Relaxed structures from a DFT study of CH3 adsorbed on Al/Sc-terminated Al3Sc(111) precovered with 13.8 Al per nm²

They can include metastable forms and reference structures, such as a clean host or a free molecule. Learned potentials proposed many of the starting structures, and made any amorphous part.

A slab (Al64CH3Sc16), relaxed in rev-vdW-DF2 with the first 32 atoms held:
84
Lattice="11.5808 0 0 -5.7904 10.0292 0 0 0 25" pbc="T T F"
Sc 0 0 6
Al 2.895 0 6
Sc 5.79 0 6
Al 8.686 0 6
Al -1.448 2.507 6
Al 1.448 2.507 6
Al 4.343 2.507 6
Al 7.238 2.507 6
Sc -2.895 5.015 6
Al 0 5.015 6
Sc 2.895 5.015 6
Al 5.79 5.015 6
Al -4.343 7.522 6
Al -1.448 7.522 6
Al 1.448 7.522 6
Al 4.343 7.522 6
Al 1.448 0.836 8.364
Al 4.343 0.836 8.364
Al 7.238 0.836 8.364
Al 10.133 0.836 8.364
Sc 0 3.343 8.364
Al 2.895 3.343 8.364
Sc 5.79 3.343 8.364
Al 8.686 3.343 8.364
Al -1.448 5.85 8.364
Al 1.448 5.85 8.364
Al 4.343 5.85 8.364
Al 7.238 5.85 8.364
Sc -2.895 8.358 8.364
Al 0 8.358 8.364
Sc 2.895 8.358 8.364
Al 5.79 8.358 8.364
Al 0.003 1.693 10.742
Al 5.783 1.694 10.74
Sc 8.681 1.671 10.748
Al -1.442 4.176 10.738
Al 4.337 4.182 10.749
Al 7.218 4.168 10.745
Al -2.899 6.7 10.742
Sc -0.008 6.692 10.731
Sc 5.789 6.689 10.737
Al -4.34 9.194 10.73
Al -1.469 9.188 10.736
Al 1.449 9.189 10.723
Al 4.324 9.185 10.735
Sc 2.892 1.681 10.77
Al 1.437 4.175 10.76
Al 2.893 6.696 10.761
Sc -0.01 10.022 13.026
Sc 5.78 10.027 13.036
Al -0.01 5.018 13.143
Sc 2.884 4.996 13.145
Al 5.787 5.014 13.149
Sc 8.674 5.003 13.055
Al -1.442 2.498 13.178
Al 1.44 2.498 13.231
Al 4.343 2.493 13.231
Al 7.223 2.492 13.19
Al -1.459 7.516 13.18
Al 1.435 7.519 13.159
Al 4.334 7.523 13.176
Al 7.227 7.515 13.173
Al -2.904 9.994 13.19
Al 2.89 10.008 13.172
Al 1.463 0.799 15.508
Al 4.329 0.784 15.526
Al 7.278 0.823 15.514
Al 10.096 0.813 15.528
Al 8.683 3.267 15.516
Al 7.212 5.847 15.55
Al -1.434 5.865 15.523
Al 1.387 5.926 15.496
Al 4.392 5.932 15.487
Al -0.032 8.328 15.508
Al 5.797 8.329 15.522
Al -0.041 3.275 15.588
Al 5.887 3.276 15.612
Al -2.872 8.291 15.701
Al 2.926 8.371 15.68
Al 2.884 3.252 15.773
C 2.91 3.515 17.776
H 2.019 4.062 18.123
H 3.802 4.071 18.105
H 2.92 2.526 18.262

A slab (Al64CH3Sc16), relaxed in rev-vdW-DF2 with the first 32 atoms held:
84
Lattice="11.5808 0 0 -5.7904 10.0292 0 0 0 25" pbc="T T F"
Sc 0 0 6
Al 2.895 0 6
Sc 5.79 0 6
Al 8.686 0 6
Al -1.448 2.507 6
Al 1.448 2.507 6
Al 4.343 2.507 6
Al 7.238 2.507 6
Sc -2.895 5.015 6
Al 0 5.015 6
Sc 2.895 5.015 6
Al 5.79 5.015 6
Al -4.343 7.522 6
Al -1.448 7.522 6
Al 1.448 7.522 6
Al 4.343 7.522 6
Al 1.448 0.836 8.364
Al 4.343 0.836 8.364
Al 7.238 0.836 8.364
Al 10.133 0.836 8.364
Sc 0 3.343 8.364
Al 2.895 3.343 8.364
Sc 5.79 3.343 8.364
Al 8.686 3.343 8.364
Al -1.448 5.85 8.364
Al 1.448 5.85 8.364
Al 4.343 5.85 8.364
Al 7.238 5.85 8.364
Sc -2.895 8.358 8.364
Al 0 8.358 8.364
Sc 2.895 8.358 8.364
Al 5.79 8.358 8.364
Al -0.003 1.685 10.734
Sc 2.891 1.674 10.748
Al -1.448 4.179 10.732
Al 1.435 4.175 10.734
Al 4.349 4.177 10.735
Al 7.218 4.171 10.744
Al -2.898 6.707 10.744
Al 2.892 6.708 10.742
Sc 5.784 6.69 10.741
Al -4.338 9.189 10.735
Al 1.449 9.193 10.749
Al 4.322 9.185 10.742
Al 5.789 1.689 10.76
Sc 8.68 1.676 10.751
Sc -0.007 6.689 10.751
Al -1.464 9.186 10.76
Sc 11.569 0.008 13.049
Sc 2.882 5.021 13.049
Sc 5.778 0.007 13.092
Sc 8.676 5.02 13.05
Al 2.882 0.006 13.191
Al 8.687 0.01 13.194
Al -1.435 2.523 13.18
Al 1.417 2.525 13.173
Al 4.331 2.516 13.191
Al 7.232 2.521 13.202
Al -0.008 4.996 13.18
Al 5.784 5.017 13.175
Al -1.462 7.52 13.203
Al 1.44 7.515 13.194
Al 4.321 7.534 13.184
Al 7.233 7.526 13.175
Al 1.389 0.946 15.527
Al 10.182 0.938 15.542
Al 2.768 3.338 15.528
Al 8.783 3.34 15.543
Al -1.395 5.766 15.544
Al 1.384 5.758 15.541
Al 4.367 5.876 15.513
Al 7.212 5.866 15.535
Al 5.779 8.324 15.513
Al 4.297 0.862 15.579
Al 7.293 0.879 15.559
Al -0.01 8.288 15.559
Al 5.835 3.325 15.685
Al -2.857 8.328 15.685
Al 2.919 8.344 15.674
Al 0.011 3.335 16.673
C 0.014 3.335 18.662
H 0.888 2.793 19.056
H -0.892 2.851 19.057
H 0.048 4.364 19.054

A slab (Al64CH3Sc16), relaxed in rev-vdW-DF2 with the first 32 atoms held:
84
Lattice="11.5808 0 0 -5.7904 10.0292 0 0 0 25" pbc="T T F"
Sc 0 0 6
Al 2.895 0 6
Sc 5.79 0 6
Al 8.686 0 6
Al -1.448 2.507 6
Al 1.448 2.507 6
Al 4.343 2.507 6
Al 7.238 2.507 6
Sc -2.895 5.015 6
Al 0 5.015 6
Sc 2.895 5.015 6
Al 5.79 5.015 6
Al -4.343 7.522 6
Al -1.448 7.522 6
Al 1.448 7.522 6
Al 4.343 7.522 6
Al 1.448 0.836 8.364
Al 4.343 0.836 8.364
Al 7.238 0.836 8.364
Al 10.133 0.836 8.364
Sc 0 3.343 8.364
Al 2.895 3.343 8.364
Sc 5.79 3.343 8.364
Al 8.686 3.343 8.364
Al -1.448 5.85 8.364
Al 1.448 5.85 8.364
Al 4.343 5.85 8.364
Al 7.238 5.85 8.364
Sc -2.895 8.358 8.364
Al 0 8.358 8.364
Sc 2.895 8.358 8.364
Al 5.79 8.358 8.364
Al -0.007 1.694 10.74
Sc 2.891 1.671 10.749
Al 5.794 1.693 10.742
Al -1.453 4.182 10.749
Al 1.427 4.168 10.745
Al 4.348 4.176 10.737
Sc -0.001 6.689 10.737
Al 2.892 6.7 10.742
Sc 5.783 6.692 10.731
Al -4.341 9.189 10.723
Al -1.466 9.185 10.734
Al 1.451 9.194 10.73
Al 4.322 9.188 10.736
Sc 8.682 1.68 10.77
Al 7.227 4.175 10.76
Al -2.897 6.696 10.761
Sc -0.011 10.026 13.035
Sc 5.78 10.023 13.026
Al -0.004 5.015 13.149
Sc 2.884 5.003 13.055
Al 5.78 5.017 13.142
Sc 8.675 4.996 13.145
Al 1.434 2.492 13.19
Al 4.35 2.498 13.178
Al 7.231 2.498 13.232
Al 10.133 2.493 13.23
Al -1.456 7.522 13.177
Al 1.438 7.515 13.173
Al 4.332 7.516 13.18
Al 7.226 7.519 13.158
Al -2.9 10.008 13.173
Al 2.887 9.994 13.19
Al 1.488 0.823 15.514
Al 4.306 0.812 15.529
Al 7.253 0.796 15.506
Al 10.118 0.785 15.527
Al 2.894 3.267 15.516
Al -1.399 5.93 15.489
Al 4.357 5.865 15.523
Al 7.176 5.928 15.492
Al 0.006 8.327 15.522
Al 5.758 8.329 15.508
Al 0.099 3.277 15.606
Al 5.752 3.274 15.593
Al 1.422 5.848 15.55
Al 2.919 8.29 15.702
Al -2.865 8.371 15.681
Al 8.674 3.251 15.771
C 8.705 3.514 17.775
H -1.909 3.913 18.12
H 7.912 4.204 18.106
H 8.541 2.54 18.262
